Relaxed structures from a DFT study of B2H6 adsorbed on amorphous SiO2 with 4.1 Si-CH3 per nm²

They can include metastable forms and reference structures, such as a clean host or a free molecule. Learned potentials proposed many of the starting structures, and made any amorphous part.

A slab (B2C6H30O54Si29), relaxed in r2SCAN+rVV10 with the first 34 atoms held:
121
Lattice="12.0481 0 0 -0.1842 12.0409 0 0 0 32" pbc="T T F"
H 6.495 8.504 5
H 1.397 2.37 5.221
H 5.891 4.253 5.189
H 11.44 11.547 5.236
O 0.269 11.591 5.618
O 0.771 2.226 5.933
O 8.161 3.645 6.092
H 10.633 4.226 6.212
Si 6.606 3.958 6.436
Si 6.571 8.685 6.449
Si 0.771 0.764 6.654
O 7.192 10.182 6.744
H 2.94 4.14 6.884
Si 9.444 3.98 7.027
O 5.941 2.668 7.147
O 7.549 7.546 7.092
O 5.076 8.57 7.086
O 2.237 0.405 7.21
O 6.488 5.182 7.481
O 9.145 0.083 7.704
O 11.695 0.874 7.784
O 9.067 5.368 7.81
O 3.884 10.753 7.875
O 9.703 2.679 7.951
Si 7.654 6.183 7.968
Si 7.948 10.878 8
Si 3.326 0.06 8.346
Si 10.2 1.178 8.301
Si 4.285 9.267 8.312
O 8.806 9.659 8.647
O 2.967 8.441 8.835
O 6.863 11.426 9.101
O 5.329 9.28 9.562
O 2.308 11.819 9.685
Si 3 4.307 8.334
O 2.998 5.901 8.475
O 4.469 1.165 8.659
Si 5.357 2.518 8.666
O 4.366 3.743 8.986
O 1.779 3.636 9.17
O 7.333 6.454 9.527
Si 2.855 7.03 9.593
O 6.514 2.624 9.813
O 10.335 1.083 9.901
Si 9.223 9.486 10.204
O 1.427 6.807 10.334
O 10.703 10.049 10.437
O 11.708 3.27 10.58
O 4.15 7.029 10.582
Si 1.278 3.339 10.682
O 9.047 7.975 10.715
Si 7.105 11.457 10.712
O 9.021 3.142 10.817
Si 10.441 2.33 10.933
Si 4.986 8.397 10.918
Si 7.574 2.409 11.023
Si 7.709 7.087 10.963
Si 2.026 0.318 11.13
O 7.926 0.842 11.061
O 8.202 10.356 11.093
O 1.972 1.955 11.214
O 0.338 11.859 11.356
O 6.429 7.958 11.513
O 1.65 4.59 11.688
Si 11.459 10.61 11.748
O 5.884 11.23 11.746
Si 1.171 6.159 11.805
O 3.979 9.248 11.855
O 8.073 5.99 12.069
O 0.339 9.362 12.191
O 2.797 11.659 12.239
O 10.738 1.769 12.407
O 11.719 6.211 12.432
O 7.062 2.729 12.535
O 1.954 7.204 12.794
Si 3.385 10.308 12.933
O 10.414 11.192 12.862
H 4.249 3.291 12.989
H 10.401 4.32 13.141
H 8.938 3.431 13.295
Si 1.165 8.553 13.324
Si 5.991 11.203 13.408
Si 10.317 0.649 13.504
Si 8.575 5.833 13.622
C 9.493 4.237 13.739
H 7.088 9.084 13.722
H 8.31 10.344 13.706
O 8.753 0.961 13.838
H 2.393 3.143 13.817
O 6.2 0.687 13.931
Si 7.352 1.812 13.889
B 3.615 3.615 13.941
O 2.27 9.583 13.864
O 4.563 10.67 13.948
Si 11.331 6.647 13.998
O 9.736 6.945 14.008
C 7.309 10.101 14.05
H 3.573 4.745 14.314
H 6.282 5.457 14.402
O 0.061 8.043 14.384
H 2.753 1.273 14.517
H 6.775 7.129 14.639
C 7.112 6.093 14.716
H 0.335 0.651 14.82
H 9.777 3.97 14.755
H -0.057 4.381 14.828
B 2.727 2.413 14.855
H 3.961 2.837 14.949
C 11.323 0.813 15.03
H 7.29 10.119 15.143
C -0.059 5.403 15.203
H 6.238 3.332 15.449
H 0.973 5.676 15.433
H 11.215 1.804 15.476
C 7.163 2.754 15.459
H 7.976 3.429 15.706
H 11.017 0.073 15.771
H 2.11 2.771 15.808
H 7.331 5.892 15.766
H 11.433 5.422 16.142
H 7.077 2.014 16.259

A slab (B2C6H30O54Si29), relaxed in r2SCAN+rVV10 with the first 34 atoms held:
121
Lattice="12.0481 0 0 -0.1842 12.0409 0 0 0 32" pbc="T T F"
H 6.495 8.504 5
H 1.397 2.37 5.221
H 5.891 4.253 5.189
H 11.44 11.547 5.236
O 0.269 11.591 5.618
O 0.771 2.226 5.933
O 8.161 3.645 6.092
H 10.633 4.226 6.212
Si 6.606 3.958 6.436
Si 6.571 8.685 6.449
Si 0.771 0.764 6.654
O 7.192 10.182 6.744
H 2.94 4.14 6.884
Si 9.444 3.98 7.027
O 5.941 2.668 7.147
O 7.549 7.546 7.092
O 5.076 8.57 7.086
O 2.237 0.405 7.21
O 6.488 5.182 7.481
O 9.145 0.083 7.704
O 11.695 0.874 7.784
O 9.067 5.368 7.81
O 3.884 10.753 7.875
O 9.703 2.679 7.951
Si 7.654 6.183 7.968
Si 7.948 10.878 8
Si 3.326 0.06 8.346
Si 10.2 1.178 8.301
Si 4.285 9.267 8.312
O 8.806 9.659 8.647
O 2.967 8.441 8.835
O 6.863 11.426 9.101
O 5.329 9.28 9.562
O 2.308 11.819 9.685
Si 3 4.307 8.334
O 2.997 5.902 8.475
O 4.469 1.164 8.659
Si 5.357 2.518 8.666
O 4.366 3.743 8.986
O 1.778 3.637 9.17
O 7.333 6.454 9.528
Si 2.855 7.03 9.593
O 6.514 2.625 9.813
O 10.335 1.084 9.901
Si 9.223 9.487 10.204
O 1.426 6.808 10.334
O 10.703 10.049 10.438
O 11.708 3.27 10.582
O 4.15 7.029 10.582
Si 1.278 3.339 10.682
O 9.047 7.975 10.715
Si 7.104 11.457 10.711
O 9.021 3.142 10.818
Si 10.441 2.329 10.934
Si 4.986 8.397 10.918
Si 7.574 2.41 11.023
Si 7.71 7.087 10.964
Si 2.026 0.318 11.13
O 7.926 0.842 11.06
O 8.202 10.356 11.093
O 1.971 1.955 11.212
O 0.338 11.859 11.358
O 6.429 7.958 11.513
O 1.651 4.591 11.688
Si 11.459 10.61 11.748
O 5.884 11.232 11.746
Si 1.171 6.159 11.805
O 3.98 9.247 11.856
O 8.073 5.99 12.07
O 0.339 9.362 12.19
O 2.798 11.658 12.237
O 10.737 1.768 12.408
O 11.72 6.21 12.434
O 7.062 2.729 12.535
O 1.954 7.204 12.795
H 4.226 3.215 12.919
Si 3.386 10.308 12.933
O 10.414 11.191 12.863
H 10.403 4.322 13.143
H 8.94 3.432 13.296
Si 1.166 8.553 13.324
Si 5.991 11.205 13.409
Si 10.316 0.648 13.504
Si 8.576 5.834 13.623
C 9.494 4.238 13.74
H 7.087 9.085 13.721
H 8.309 10.345 13.704
O 8.751 0.96 13.837
H 2.398 3.166 13.817
O 6.198 0.689 13.932
Si 7.352 1.813 13.889
B 3.652 3.553 13.902
O 2.271 9.584 13.864
O 4.563 10.671 13.949
Si 11.332 6.648 13.999
O 9.737 6.946 14.009
C 7.309 10.102 14.049
H 3.698 4.673 14.304
H 6.287 5.452 14.415
O 0.062 8.044 14.385
H 2.66 1.261 14.462
H 6.773 7.129 14.637
C 7.114 6.095 14.72
H 0.328 0.64 14.829
B 2.723 2.391 14.824
H 9.778 3.97 14.756
H -0.062 4.382 14.838
H 3.988 2.723 14.872
C 11.318 0.809 15.033
H 7.292 10.12 15.142
C -0.058 5.406 15.207
H 0.976 5.677 15.432
H 11.213 1.801 15.477
C 7.163 2.753 15.46
H 6.226 3.311 15.462
H 7.963 3.446 15.696
H 11.002 0.072 15.774
H 2.169 2.766 15.808
H 7.339 5.902 15.77
H 11.438 5.432 16.149
H 7.103 2.013 16.262

A slab (B2C6H30O54Si29), relaxed in r2SCAN+rVV10 with the first 34 atoms held:
121
Lattice="12.0481 0 0 -0.1842 12.0409 0 0 0 32" pbc="T T F"
H 6.495 8.504 5
H 1.397 2.37 5.221
H 5.891 4.253 5.189
H 11.44 11.547 5.236
O 0.269 11.591 5.618
O 0.771 2.226 5.933
O 8.161 3.645 6.092
H 10.633 4.226 6.212
Si 6.606 3.958 6.436
Si 6.571 8.685 6.449
Si 0.771 0.764 6.654
O 7.192 10.182 6.744
H 2.94 4.14 6.884
Si 9.444 3.98 7.027
O 5.941 2.668 7.147
O 7.549 7.546 7.092
O 5.076 8.57 7.086
O 2.237 0.405 7.21
O 6.488 5.182 7.481
O 9.145 0.083 7.704
O 11.695 0.874 7.784
O 9.067 5.368 7.81
O 3.884 10.753 7.875
O 9.703 2.679 7.951
Si 7.654 6.183 7.968
Si 7.948 10.878 8
Si 3.326 0.06 8.346
Si 10.2 1.178 8.301
Si 4.285 9.267 8.312
O 8.806 9.659 8.647
O 2.967 8.441 8.835
O 6.863 11.426 9.101
O 5.329 9.28 9.562
O 2.308 11.819 9.685
Si 2.995 4.307 8.335
O 2.992 5.901 8.48
O 4.47 1.164 8.659
Si 5.355 2.519 8.665
O 4.363 3.743 8.985
O 1.774 3.634 9.168
O 7.333 6.456 9.528
Si 2.85 7.031 9.595
O 6.514 2.627 9.81
O 10.332 1.085 9.902
Si 9.225 9.487 10.203
O 1.422 6.819 10.338
O 10.705 10.049 10.437
O 11.71 3.267 10.587
O 4.147 7.031 10.584
Si 1.281 3.342 10.686
O 9.045 7.977 10.717
Si 7.105 11.456 10.71
O 9.018 3.141 10.82
Si 10.44 2.331 10.936
Si 4.983 8.399 10.917
Si 7.57 2.412 11.022
Si 7.707 7.089 10.964
Si 2.026 0.322 11.13
O 7.916 0.843 11.066
O 8.207 10.36 11.093
O 1.982 1.956 11.203
O 0.339 11.861 11.36
O 6.426 7.96 11.514
O 1.657 4.598 11.678
Si 11.456 10.613 11.75
O 5.884 11.215 11.741
Si 1.171 6.158 11.806
O 3.973 9.251 11.852
O 8.069 5.991 12.071
O 0.334 9.364 12.196
O 2.797 11.67 12.248
O 10.732 1.769 12.41
O 11.72 6.207 12.438
O 7.047 2.734 12.531
O 1.952 7.205 12.797
Si 3.381 10.309 12.932
O 10.407 11.194 12.861
H 10.4 4.313 13.171
H 8.925 3.439 13.294
Si 1.162 8.552 13.325
Si 5.994 11.193 13.401
Si 10.308 0.651 13.504
Si 8.571 5.837 13.625
H 7.095 9.078 13.727
H 8.311 10.342 13.705
O 8.744 0.968 13.838
C 9.481 4.237 13.752
O 6.195 0.681 13.909
Si 7.34 1.816 13.885
O 2.267 9.584 13.864
O 4.562 10.671 13.946
H 1.897 2.498 14.021
Si 11.328 6.646 14
O 9.734 6.948 14.007
C 7.311 10.097 14.051
H 3.645 1.505 14.409
O 0.06 8.04 14.387
H 6.3 5.418 14.453
H 3.584 3.527 14.648
H 6.733 7.119 14.596
B 2.897 2.554 14.664
C 7.108 6.101 14.72
H 0.321 0.624 14.819
H 9.743 3.961 14.771
H -0.045 4.385 14.824
C 11.314 0.804 15.032
H 7.292 10.12 15.143
C -0.074 5.401 15.213
H 11.22 1.799 15.473
C 7.116 2.747 15.453
H 6.105 3.159 15.483
H 0.946 5.692 15.473
H 7.82 3.549 15.644
H 2.644 0.223 15.656
B 3.347 1.182 15.651
H 10.995 0.07 15.775
H 7.347 5.962 15.776
H 2.615 2.249 15.906
H 11.391 5.401 16.137
H 4.333 1.233 16.312
H 7.19 2.021 16.267
